Relaxed structures from a DFT study of Cl substituting for Si at the coincidence interface of tetragonal WSi2(110) with N-terminated TiN(111)

They can include metastable forms and reference structures, such as a clean host or a free molecule. Learned potentials proposed many of the starting structures, and made any amorphous part.

A slab (ClN36Si51Ti27W26), relaxed in r2SCAN with the first 30 atoms held:
141
Lattice="9.0291 0 0 4.4596 7.8509 0 0 0 35.81" pbc="T T F"
Ti 9.008 3.496 12.332
Ti 1.488 0.871 12.423
Ti 7.527 0.857 12.367
Ti 6.018 3.502 12.382
Ti 4.458 6.132 12.35
Ti 7.488 6.1 12.364
Ti 10.525 6.139 12.375
Ti 4.536 0.872 12.461
Ti 3.003 3.52 12.505
N 0.054 0.028 13.44
N 6.02 0.035 13.446
N 10.409 2.684 13.41
N 3.004 5.223 13.431
N 7.472 7.735 13.411
N 4.603 2.68 13.467
N 8.992 5.24 13.517
N 7.53 2.649 13.585
N 6.009 5.255 13.58
Si 9.947 2.996 15.145
W 7.517 4.397 15.073
Si 7.518 1.8 15.235
Si 5.136 3.008 15.206
Si 5.261 5.669 15.233
Si 9.708 5.662 15.187
Si 7.502 7.181 15.15
W 0.703 0.423 15.442
W 5.338 0.416 15.47
W 2.986 4.462 15.484
Si 2.984 1.752 15.637
Si 12.005 7.001 15.594
N 0.004 0.006 6.504
N 3.014 0.007 6.503
N 6.024 0.007 6.506
N 1.492 2.623 6.503
N 4.501 2.624 6.509
N 7.509 2.622 6.502
N 2.978 5.239 6.507
N 5.985 5.24 6.502
N 8.997 5.24 6.499
Ti 6.003 1.746 7.249
Ti 9.016 1.747 7.241
Ti 4.481 4.364 7.25
Ti 7.491 4.364 7.228
Ti 10.502 4.364 7.243
Ti 5.968 6.983 7.241
Ti 8.979 6.983 7.241
Ti 11.988 6.981 7.25
Ti 2.996 1.747 7.251
N 1.523 0.889 8.785
N 4.514 0.888 8.792
N 7.529 0.887 8.778
N 2.999 3.492 8.793
N 6.004 3.5 8.792
N 9.022 3.5 8.787
N 4.487 6.113 8.779
N 7.495 6.121 8.787
N 10.5 6.115 8.782
Ti 0.012 0.014 9.907
Ti 3.028 0.015 9.899
Ti 6.038 0.016 9.918
Ti 1.509 2.629 9.9
Ti 4.508 2.627 9.926
Ti 7.519 2.621 9.881
Ti 2.988 5.245 9.919
Ti 5.99 5.25 9.88
Ti 9.018 5.254 9.875
N 6.025 1.76 11.137
N 9.027 1.759 11.118
N 4.503 4.373 11.138
N 7.501 4.371 11.124
N 10.514 4.376 11.126
N 5.984 6.986 11.118
N 8.995 6.986 11.127
N 3.016 1.759 11.155
N 12.002 6.991 11.154
Si 8.594 5.018 17.497
Si 6.387 1.121 17.641
W 8.631 2.42 17.613
Si 6.395 3.738 17.562
Si 10.87 3.747 17.636
Si 4.116 5.025 17.647
W 6.354 6.333 17.615
Si 8.614 7.625 17.632
Si 1.861 1.099 17.709
W 4.141 2.425 17.688
W 10.855 6.336 17.697
Si 13.129 7.657 17.68
W 0.75 0.452 19.919
W 5.263 0.459 19.915
Si 3.014 1.769 19.919
Si 7.529 1.774 19.884
Si 5.25 3.072 19.923
Si 9.749 3.07 19.898
W 2.985 4.373 19.914
W 7.498 4.379 19.887
Si 5.247 5.694 19.889
Si 9.742 5.686 19.908
Si 7.472 6.984 19.895
Si 11.975 6.986 19.916
Si 1.874 1.107 22.182
Si 6.386 1.103 22.166
W 4.122 2.421 22.183
W 8.635 2.422 22.163
Si 6.388 3.731 22.159
Si 10.892 3.724 22.184
Si 4.099 5.031 22.17
Si 8.615 5.029 22.178
W 6.359 6.336 22.162
W 10.868 6.334 22.169
Si 8.606 7.653 22.185
Si 13.122 7.653 22.205
W 0.729 0.435 24.392
W 5.272 0.446 24.407
Si 5.243 3.068 24.429
W 2.972 4.392 24.447
W 7.51 4.386 24.421
Si 5.241 5.688 24.438
Si 2.981 1.745 24.539
Si 7.511 1.752 24.467
Si 9.758 3.029 24.461
Si 9.759 5.69 24.475
Si 7.457 7.024 24.467
Si 11.987 7.007 24.481
Si 10.956 3.396 26.632
Si 6.418 3.697 26.642
W 4.247 2.44 26.676
W 8.581 2.472 26.69
Si 4.078 5.152 26.671
Si 8.572 5.196 26.66
W 6.348 6.314 26.654
Si 8.573 7.761 26.666
Si 13.195 7.771 26.704
Si 6.396 1.011 26.783
W 10.852 6.333 26.765
W 9.654 4.25 28.586
W 3.168 4.036 28.705
Si 5.552 4.935 28.669
Si 7.471 3.039 28.927
Si 5.18 2.519 29.09
Si 11.118 6.176 29.251
Cl 6.452 6.831 29.306

A slab (ClN36Si51Ti27W26), relaxed in r2SCAN with the first 30 atoms held:
141
Lattice="9.0291 0 0 4.4596 7.8509 0 0 0 35.81" pbc="T T F"
Ti 9.008 3.496 12.332
Ti 1.488 0.871 12.423
Ti 7.527 0.857 12.367
Ti 6.018 3.502 12.382
Ti 4.458 6.132 12.35
Ti 7.488 6.1 12.364
Ti 10.525 6.139 12.375
Ti 4.536 0.872 12.461
Ti 3.003 3.52 12.505
N 0.054 0.028 13.44
N 6.02 0.035 13.446
N 10.409 2.684 13.41
N 3.004 5.223 13.431
N 7.472 7.735 13.411
N 4.603 2.68 13.467
N 8.992 5.24 13.517
N 7.53 2.649 13.585
N 6.009 5.255 13.58
Si 9.947 2.996 15.145
W 7.517 4.397 15.073
Si 7.518 1.8 15.235
Si 5.136 3.008 15.206
Si 5.261 5.669 15.233
Si 9.708 5.662 15.187
Si 7.502 7.181 15.15
W 0.703 0.423 15.442
W 5.338 0.416 15.47
W 2.986 4.462 15.484
Si 2.984 1.752 15.637
Si 12.005 7.001 15.594
Cl 3.018 0.005 4.74
N 3.019 0.011 6.448
N 6.018 -0.001 6.511
N 1.504 2.625 6.509
N 4.491 2.625 6.514
N 7.51 2.625 6.503
N 2.979 5.24 6.504
N 5.982 5.253 6.507
N 9.004 5.252 6.506
N 4.473 7.85 6.509
Ti 7.492 4.366 7.241
Ti 6.005 1.749 7.261
Ti 9.015 1.75 7.253
Ti 2.995 1.831 7.323
Ti 4.477 4.37 7.267
Ti 10.51 4.37 7.262
Ti 5.902 6.946 7.315
Ti 9.052 6.943 7.317
Ti 11.99 6.976 7.265
N 1.532 0.883 8.771
N 4.506 0.884 8.779
N 7.529 0.888 8.769
N 2.999 3.489 8.767
N 6.005 3.498 8.782
N 9.02 3.498 8.778
N 4.488 6.116 8.753
N 7.494 6.133 8.772
N 10.498 6.119 8.755
Ti 3.027 0.011 9.901
Ti 6.04 0.021 9.933
Ti 9.039 0.021 9.923
Ti 1.501 2.624 9.921
Ti 4.515 2.622 9.944
Ti 7.519 2.624 9.885
Ti 2.987 5.25 9.926
Ti 6.003 5.239 9.906
Ti 9.003 5.243 9.903
N 6.024 1.761 11.14
N 9.026 1.758 11.121
N 4.5 4.371 11.138
N 7.501 4.37 11.126
N 10.517 4.374 11.127
N 5.983 6.985 11.12
N 8.996 6.986 11.13
N 3.016 1.761 11.157
N 12.001 6.99 11.156
Si 8.594 5.018 17.496
Si 6.387 1.121 17.641
W 8.632 2.421 17.613
Si 6.395 3.738 17.562
Si 10.87 3.747 17.636
Si 4.116 5.026 17.646
W 6.354 6.334 17.615
Si 8.614 7.625 17.632
Si 1.862 1.099 17.709
W 4.141 2.426 17.689
W 10.855 6.336 17.697
Si 13.128 7.658 17.681
W 0.75 0.453 19.919
W 5.263 0.459 19.914
Si 3.014 1.77 19.92
Si 7.528 1.775 19.885
Si 5.251 3.073 19.925
Si 9.748 3.07 19.897
W 2.984 4.374 19.913
W 7.498 4.379 19.887
Si 5.247 5.694 19.888
Si 9.741 5.686 19.909
Si 7.472 6.984 19.895
Si 11.975 6.986 19.915
Si 1.875 1.106 22.185
Si 6.386 1.106 22.169
W 4.124 2.423 22.182
W 8.634 2.424 22.163
Si 6.387 3.733 22.165
Si 10.889 3.723 22.18
Si 4.1 5.031 22.171
Si 8.612 5.029 22.184
W 6.36 6.336 22.158
W 10.867 6.334 22.168
Si 8.607 7.655 22.18
Si 13.121 7.653 22.2
W 0.727 0.439 24.383
W 5.272 0.445 24.402
Si 5.246 3.066 24.446
W 2.973 4.388 24.437
W 7.508 4.383 24.438
Si 5.247 5.691 24.437
Si 2.978 1.74 24.533
Si 7.511 1.755 24.473
Si 9.758 3.028 24.463
Si 9.759 5.689 24.471
Si 7.465 7.04 24.454
Si 11.991 7.012 24.473
Si 10.952 3.421 26.642
Si 4.085 5.117 26.63
W 6.335 6.351 26.63
W 4.219 2.426 26.67
W 8.578 2.482 26.694
Si 6.382 3.707 26.738
Si 8.562 5.207 26.654
W 10.865 6.336 26.75
Si 8.6 7.729 26.7
Si 13.201 7.765 26.737
Si 6.393 1.018 26.769
W 9.672 4.311 28.586
W 3.194 4.105 28.699
Si 5.517 5.234 28.652
Si 7.566 2.999 28.943
Si 5.266 2.743 29.056
Si 11.151 6.243 29.234

A slab (ClN36Si51Ti27W26), relaxed in r2SCAN with the first 30 atoms held:
141
Lattice="9.0291 0 0 4.4596 7.8509 0 0 0 35.81" pbc="T T F"
Ti 9.008 3.496 12.332
Ti 1.488 0.871 12.423
Ti 7.527 0.857 12.367
Ti 6.018 3.502 12.382
Ti 4.458 6.132 12.35
Ti 7.488 6.1 12.364
Ti 10.525 6.139 12.375
Ti 4.536 0.872 12.461
Ti 3.003 3.52 12.505
N 0.054 0.028 13.44
N 6.02 0.035 13.446
N 10.409 2.684 13.41
N 3.004 5.223 13.431
N 7.472 7.735 13.411
N 4.603 2.68 13.467
N 8.992 5.24 13.517
N 7.53 2.649 13.585
N 6.009 5.255 13.58
Si 9.947 2.996 15.145
W 7.517 4.397 15.073
Si 7.518 1.8 15.235
Si 5.136 3.008 15.206
Si 5.261 5.669 15.233
Si 9.708 5.662 15.187
Si 7.502 7.181 15.15
W 0.703 0.423 15.442
W 5.338 0.416 15.47
W 2.986 4.462 15.484
Si 2.984 1.752 15.637
Si 12.005 7.001 15.594
Cl 7.486 4.361 3.471
Ti 7.489 4.363 5.671
N 7.51 2.608 6.394
N 5.973 5.248 6.394
N 9.007 5.247 6.388
N 0.014 0.012 6.524
N 3.015 0.011 6.513
N 6.012 0.013 6.528
N 1.496 2.622 6.514
N 4.5 2.624 6.518
N 2.977 5.226 6.528
Ti 6.027 1.779 7.232
Ti 8.995 1.778 7.223
Ti 4.52 4.369 7.233
Ti 10.462 4.368 7.223
Ti 5.984 6.949 7.222
Ti 8.962 6.946 7.223
Ti 2.998 1.748 7.283
Ti 11.987 6.98 7.253
N 1.532 0.895 8.804
N 4.506 0.895 8.811
N 7.528 0.91 8.759
N 3.002 3.483 8.812
N 9.079 3.469 8.842
N 4.506 6.102 8.759
N 10.481 6.104 8.761
N 7.496 6.186 8.843
N 5.949 3.469 8.85
Ti 7.517 2.656 9.81
Ti 6.017 5.231 9.81
Ti 8.991 5.238 9.806
Ti 0.025 0.022 9.905
Ti 3.029 0.016 9.903
Ti 6.024 0.025 9.917
Ti 1.51 2.632 9.906
Ti 4.508 2.628 9.935
Ti 2.989 5.229 9.92
N 6.032 1.756 11.139
N 9.021 1.755 11.119
N 4.502 4.382 11.139
N 7.501 4.371 11.106
N 10.514 4.385 11.126
N 5.977 6.984 11.119
N 9.003 6.983 11.128
N 12.002 6.992 11.144
N 3.016 1.758 11.188
Si 8.594 5.017 17.495
Si 6.387 1.119 17.641
W 8.631 2.42 17.614
Si 6.395 3.737 17.563
Si 10.87 3.746 17.636
Si 4.116 5.024 17.646
W 6.355 6.332 17.617
Si 8.614 7.624 17.632
Si 1.861 1.098 17.709
W 4.141 2.425 17.688
W 10.855 6.335 17.696
Si 13.129 7.657 17.68
W 0.75 0.451 19.919
W 5.263 0.457 19.914
Si 3.014 1.768 19.92
Si 7.528 1.773 19.885
Si 5.251 3.07 19.925
Si 9.748 3.068 19.897
W 2.984 4.372 19.913
W 7.498 4.377 19.888
Si 5.247 5.692 19.888
Si 9.741 5.684 19.908
Si 7.472 6.982 19.895
Si 11.975 6.984 19.914
Si 1.875 1.103 22.185
Si 6.387 1.103 22.169
W 4.124 2.42 22.182
W 8.634 2.421 22.163
Si 6.388 3.73 22.165
Si 10.889 3.72 22.18
Si 4.1 5.028 22.171
Si 8.612 5.026 22.184
W 6.36 6.333 22.158
W 10.867 6.332 22.168
Si 8.607 7.652 22.18
Si 13.121 7.651 22.2
W 0.727 0.436 24.383
W 5.272 0.442 24.403
Si 5.246 3.062 24.445
W 2.973 4.385 24.438
W 7.508 4.38 24.439
Si 5.247 5.688 24.437
Si 2.978 1.737 24.533
Si 7.511 1.752 24.472
Si 9.758 3.025 24.463
Si 9.759 5.685 24.471
Si 7.465 7.037 24.455
Si 11.991 7.009 24.473
Si 10.953 3.417 26.641
Si 4.086 5.113 26.631
W 6.336 6.348 26.63
W 4.22 2.422 26.669
W 8.578 2.478 26.694
Si 6.383 3.702 26.732
Si 8.562 5.203 26.654
Si 8.601 7.724 26.7
Si 13.201 7.761 26.737
Si 6.394 1.013 26.771
W 10.866 6.332 26.751
W 9.674 4.306 28.585
W 3.196 4.099 28.699
Si 5.526 5.219 28.652
Si 7.561 3.004 28.942
Si 5.264 2.731 29.061
Si 11.152 6.236 29.236

A slab (N36Si52Ti27W26), relaxed in r2SCAN with the first 30 atoms held:
141
Lattice="9.0291 0 0 4.4596 7.8509 0 0 0 35.81" pbc="T T F"
Ti 9.008 3.496 12.332
Ti 1.488 0.871 12.423
Ti 7.527 0.857 12.367
Ti 6.018 3.502 12.382
Ti 4.458 6.132 12.35
Ti 7.488 6.1 12.364
Ti 10.525 6.139 12.375
Ti 4.536 0.872 12.461
Ti 3.003 3.52 12.505
N 0.054 0.028 13.44
N 6.02 0.035 13.446
N 10.409 2.684 13.41
N 3.004 5.223 13.431
N 7.472 7.735 13.411
N 4.603 2.68 13.467
N 8.992 5.24 13.517
N 7.53 2.649 13.585
N 6.009 5.255 13.58
Si 9.947 2.996 15.145
W 7.517 4.397 15.073
Si 7.518 1.8 15.235
Si 5.136 3.008 15.206
Si 5.261 5.669 15.233
Si 9.708 5.662 15.187
Si 7.502 7.181 15.15
W 0.703 0.423 15.442
W 5.338 0.416 15.47
W 2.986 4.462 15.484
Si 2.984 1.752 15.637
Si 12.005 7.001 15.594
Ti 7.492 4.365 5.816
N 7.511 2.621 6.394
N 5.984 5.244 6.394
N 9 5.243 6.388
N 0.021 0.017 6.521
N 3.017 0.011 6.509
N 6.007 0.019 6.525
N 1.496 2.624 6.51
N 4.503 2.625 6.514
N 2.979 5.22 6.525
Ti 2.998 1.749 7.306
Ti 6.007 1.769 7.273
Ti 9.017 1.767 7.263
Ti 4.501 4.357 7.274
Ti 10.485 4.356 7.264
Ti 5.985 6.975 7.263
Ti 8.963 6.973 7.264
Ti 11.988 6.981 7.272
N 7.529 0.906 8.745
N 4.503 6.104 8.745
N 10.485 6.106 8.748
N 1.528 0.892 8.775
N 4.51 0.892 8.783
N 3.001 3.488 8.784
N 5.944 3.465 8.84
N 9.085 3.465 8.832
N 7.495 6.193 8.833
Ti 7.518 2.659 9.835
Ti 6.022 5.229 9.834
Ti 8.986 5.235 9.83
Ti 0.018 0.018 9.918
Ti 3.029 0.013 9.92
Ti 6.033 0.019 9.929
Ti 1.507 2.632 9.922
Ti 4.51 2.63 9.948
Ti 2.988 5.239 9.931
N 6.031 1.757 11.139
N 9.021 1.755 11.12
N 4.502 4.38 11.139
N 7.501 4.371 11.106
N 10.515 4.383 11.127
N 5.978 6.984 11.12
N 9.002 6.984 11.129
N 12.002 6.991 11.149
N 3.016 1.758 11.182
Si 8.596 5.016 17.494
Si 6.389 1.119 17.64
W 8.633 2.42 17.619
Si 6.399 3.738 17.56
Si 10.873 3.746 17.636
Si 4.118 5.023 17.645
W 6.357 6.33 17.62
Si 8.617 7.624 17.631
Si 1.862 1.096 17.707
W 4.143 2.423 17.69
W 10.858 6.335 17.701
Si 13.131 7.656 17.679
W 0.754 0.45 19.922
W 5.267 0.456 19.923
Si 3.02 1.768 19.916
Si 7.532 1.774 19.885
Si 5.257 3.071 19.918
Si 9.751 3.068 19.895
W 2.988 4.37 19.92
W 7.503 4.377 19.897
Si 5.252 5.69 19.885
Si 9.747 5.683 19.908
Si 7.475 6.979 19.891
Si 11.976 6.981 19.914
Si 1.874 1.101 22.175
Si 6.393 1.101 22.172
W 4.134 2.422 22.185
W 8.642 2.415 22.18
Si 6.395 3.732 22.167
Si 10.898 3.725 22.177
Si 4.103 5.025 22.17
Si 8.618 5.025 22.185
W 6.361 6.336 22.17
W 10.877 6.329 22.188
Si 13.124 7.648 22.183
Si 8.619 7.65 22.171
W 5.279 0.44 24.42
W 0.751 0.451 24.424
Si 3.007 1.743 24.435
Si 5.255 3.057 24.45
Si 9.754 3.06 24.449
Si 5.247 5.688 24.435
Si 7.489 7.002 24.424
Si 7.52 1.758 24.472
W 2.977 4.376 24.465
W 7.517 4.379 24.462
Si 9.77 5.691 24.5
Si 11.991 6.999 24.472
W 4.171 2.385 26.64
W 6.318 6.374 26.608
Si 1.854 1.046 26.737
W 8.659 2.42 26.689
Si 10.962 3.523 26.7
Si 6.378 3.694 26.739
Si 4.118 5.072 26.669
Si 8.539 5.217 26.711
Si 8.622 7.714 26.724
Si 6.394 1.039 26.773
W 10.87 6.34 26.79
Si 13.143 7.715 26.773
W 9.691 4.364 28.622
W 3.248 4.151 28.749
Si 5.567 5.247 28.68
Si 7.557 3.067 28.885
Si 5.278 2.731 29.017
Si 11.176 6.271 29.303
